Relaxed structures: R-3m RbSmSe2(0001) on P4/nmm BaHCl(001)

6 cells of RbSmSe2(0001) on 5 of BaHCl(001), with [11-20] along [100]; the film is strained by +1.9% and −2.0% in the plane and +0.2% along its normal. The learned potential PET-MAD placed the film on the substrate, for up to three pairs of terminations. DFT then relaxed up to 6 Å on each side of the interface, with the rest of the substrate held and the rest of the film rigid, and the same atoms of each slab alone.

The interface (30 Ba, 30 Cl, 30 H, 18 Rb, 36 Se and 18 Sm atoms), relaxed in r2SCAN+rVV10:
162
Lattice="4.369 0 0 0 21.8452 0 0 0 60.48" pbc="T T F"
Cl 2.185 0.002 7.636
Cl 2.185 4.371 7.636
Cl 2.185 8.74 7.636
Cl 2.185 13.109 7.636
Cl 2.185 17.478 7.636
Ba 0.003 2.184 8.674
Ba 0.003 6.553 8.674
Ba 0.003 10.922 8.674
Ba 0.003 15.291 8.674
Ba 0.003 19.66 8.674
H 2.18 2.182 10.168
H 4.368 4.366 10.168
H 2.18 6.551 10.168
H 4.368 8.735 10.168
H 2.18 10.921 10.168
H 4.368 13.104 10.168
H 2.18 15.29 10.168
H 4.368 17.473 10.168
H 2.18 19.659 10.168
H 4.368 21.842 10.168
Ba 2.181 0.002 11.655
Ba 2.181 4.371 11.655
Ba 2.181 8.74 11.655
Ba 2.181 13.109 11.655
Ba 2.181 17.478 11.655
Cl 0 2.184 12.648
Cl 0 6.554 12.648
Cl 0 10.923 12.648
Cl 0 15.292 12.648
Cl 0 19.661 12.648
Cl 2.185 0 14.85
Cl 2.185 4.369 14.85
Cl 2.185 8.738 14.85
Cl 2.185 13.107 14.85
Cl 2.185 17.476 14.85
Ba 0 2.184 15.846
Ba 0 6.554 15.846
Ba 0 10.923 15.846
Ba 0 15.292 15.846
Ba 0 19.661 15.846
H 0 0 17.343
H 2.185 2.184 17.343
H 0 4.369 17.343
H 2.185 6.554 17.343
H 0 8.738 17.343
H 2.185 10.923 17.343
H 0 13.107 17.343
H 2.185 15.292 17.343
H 0 17.476 17.343
H 2.185 19.661 17.343
Ba 2.185 0 18.84
Ba 2.185 4.369 18.84
Ba 2.185 8.738 18.84
Ba 2.185 13.107 18.84
Ba 2.185 17.476 18.84
Cl 0 2.184 19.835
Cl 0 6.554 19.835
Cl 0 10.923 19.835
Cl 0 15.292 19.835
Cl 0 19.661 19.835
Cl 2.185 0 22.038
Cl 2.185 4.369 22.038
Cl 2.185 8.738 22.038
Cl 2.185 13.107 22.038
Cl 2.185 17.476 22.038
Ba 0 2.196 23.027
Ba 0 10.907 23.028
Ba 0.001 15.317 23.047
Ba 0.001 6.552 23.062
Ba 0 19.633 23.055
H 2.185 2.204 24.497
H 2.185 10.896 24.494
H 0.001 13.121 24.468
H 0 21.832 24.476
H 0.001 4.37 24.555
H 2.186 6.55 24.578
H 0.001 8.729 24.554
H 2.185 15.337 24.56
H 0.001 17.47 24.634
H 2.185 19.611 24.564
Ba 2.185 0.022 25.946
Ba 2.185 13.085 25.934
Ba 2.186 4.323 26.066
Ba 2.186 8.776 26.066
Ba 2.186 17.467 26.18
Cl 0.001 2.126 26.972
Cl 0.001 10.979 26.95
Cl 0.005 6.549 27.105
Cl 0.003 15.183 27.119
Cl 0.002 19.753 27.104
Rb 2.215 6.492 29.92
Rb 2.219 13.821 29.889
Rb 2.219 20.989 29.907
Se 2.217 1.671 31.895
Se 0.032 5.287 31.924
Se 2.218 8.966 31.909
Se 0.034 12.589 31.902
Se 2.218 16.265 31.903
Se 0.034 19.846 31.935
Sm 0.033 0.502 33.492
Sm 2.217 4.085 33.5
Sm 0.033 7.781 33.505
Sm 2.218 11.387 33.491
Sm 0.033 15.068 33.494
Sm 2.218 18.664 33.526
Se 0.033 2.931 35.095
Se 2.218 6.559 35.084
Se 0.033 10.225 35.087
Se 2.218 13.851 35.077
Se 0.033 17.494 35.106
Se 2.218 21.132 35.087
Rb 2.218 1.756 37.45
Rb 0.034 5.396 37.45
Rb 2.218 9.037 37.45
Rb 0.034 12.678 37.45
Rb 2.218 16.319 37.45
Rb 0.034 19.96 37.45
Se 0.033 0.538 39.819
Se 2.217 4.179 39.819
Se 0.033 7.82 39.819
Se 2.217 11.461 39.819
Se 0.033 15.102 39.819
Se 2.217 18.743 39.819
Sm 0.034 2.97 41.413
Sm 2.218 6.61 41.413
Sm 0.034 10.251 41.413
Sm 2.218 13.892 41.413
Sm 0.034 17.533 41.413
Sm 2.218 21.174 41.413
Se 2.219 1.758 43.008
Se 0.034 5.399 43.008
Se 2.219 9.04 43.008
Se 0.034 12.681 43.008
Se 2.219 16.322 43.008
Se 0.034 19.962 43.008
Rb 0.034 0.542 45.376
Rb 2.218 4.183 45.376
Rb 0.034 7.824 45.376
Rb 2.218 11.465 45.376
Rb 0.034 15.105 45.376
Rb 2.218 18.746 45.376
Se 0.033 2.966 47.745
Se 2.217 6.607 47.745
Se 0.033 10.248 47.745
Se 2.217 13.888 47.745
Se 0.033 17.529 47.745
Se 2.217 21.17 47.745
Sm 2.215 1.787 49.283
Sm 0.03 5.386 49.276
Sm 2.215 9.069 49.283
Sm 0.03 12.668 49.276
Sm 2.215 16.351 49.283
Sm 0.03 19.95 49.276
Se 0.033 0.579 50.806
Se 2.221 4.203 50.795
Se 0.033 7.861 50.806
Se 2.221 11.485 50.795
Se 0.033 15.142 50.806
Se 2.221 18.767 50.795
Rb 2.219 6.659 52.886
Rb 2.219 13.941 52.886
Rb 2.219 21.223 52.886

The strained slab of R-3m RbSmSe2(0001) alone (18 Rb, 36 Se and 18 Sm atoms), relaxed in r2SCAN+rVV10:
72
Lattice="4.369 0 0 0 21.8452 0 0 0 36" pbc="T T F"
Rb 2.22 6.482 6.484
Rb 2.22 13.764 6.485
Rb 2.22 21.043 6.485
Se 2.22 1.664 8.512
Se 0.036 5.285 8.5
Se 2.22 8.946 8.512
Se 0.036 12.566 8.501
Se 2.22 16.229 8.512
Se 0.036 19.848 8.502
Sm 0.036 0.487 10.096
Sm 2.22 4.082 10.092
Sm 0.036 7.768 10.096
Sm 2.22 11.364 10.092
Sm 0.036 15.05 10.096
Sm 2.22 18.646 10.094
Se 0.036 2.926 11.682
Se 2.22 6.545 11.676
Se 0.036 10.208 11.683
Se 2.22 13.827 11.677
Se 0.036 17.489 11.684
Se 2.22 21.109 11.677
Rb 2.221 1.738 14.035
Rb 0.037 5.379 14.035
Rb 2.221 9.02 14.035
Rb 0.037 12.661 14.035
Rb 2.221 16.301 14.035
Rb 0.037 19.942 14.035
Se 0.036 0.521 16.404
Se 2.22 4.162 16.404
Se 0.036 7.803 16.404
Se 2.22 11.443 16.404
Se 0.036 15.084 16.404
Se 2.22 18.725 16.404
Sm 0.037 2.952 17.998
Sm 2.221 6.593 17.998
Sm 0.037 10.233 17.998
Sm 2.221 13.874 17.998
Sm 0.037 17.515 17.998
Sm 2.221 21.156 17.998
Se 2.222 1.74 19.593
Se 0.037 5.381 19.593
Se 2.222 9.022 19.593
Se 0.037 12.663 19.593
Se 2.222 16.304 19.593
Se 0.037 19.945 19.593
Rb 0.037 0.524 21.961
Rb 2.221 4.165 21.961
Rb 0.037 7.806 21.961
Rb 2.221 11.447 21.961
Rb 0.037 15.088 21.961
Rb 2.221 18.729 21.961
Se 0.036 2.948 24.329
Se 2.22 6.589 24.329
Se 0.036 10.23 24.329
Se 2.22 13.871 24.329
Se 0.036 17.512 24.329
Se 2.22 21.152 24.329
Sm 2.218 1.77 25.867
Sm 0.033 5.368 25.861
Sm 2.218 9.051 25.867
Sm 0.033 12.65 25.861
Sm 2.218 16.333 25.867
Sm 0.033 19.932 25.861
Se 0.036 0.561 27.391
Se 2.224 4.186 27.38
Se 0.036 7.843 27.391
Se 2.224 11.467 27.38
Se 0.036 15.125 27.391
Se 2.224 18.749 27.38
Rb 2.222 6.641 29.471
Rb 2.222 13.923 29.471
Rb 2.222 21.205 29.471
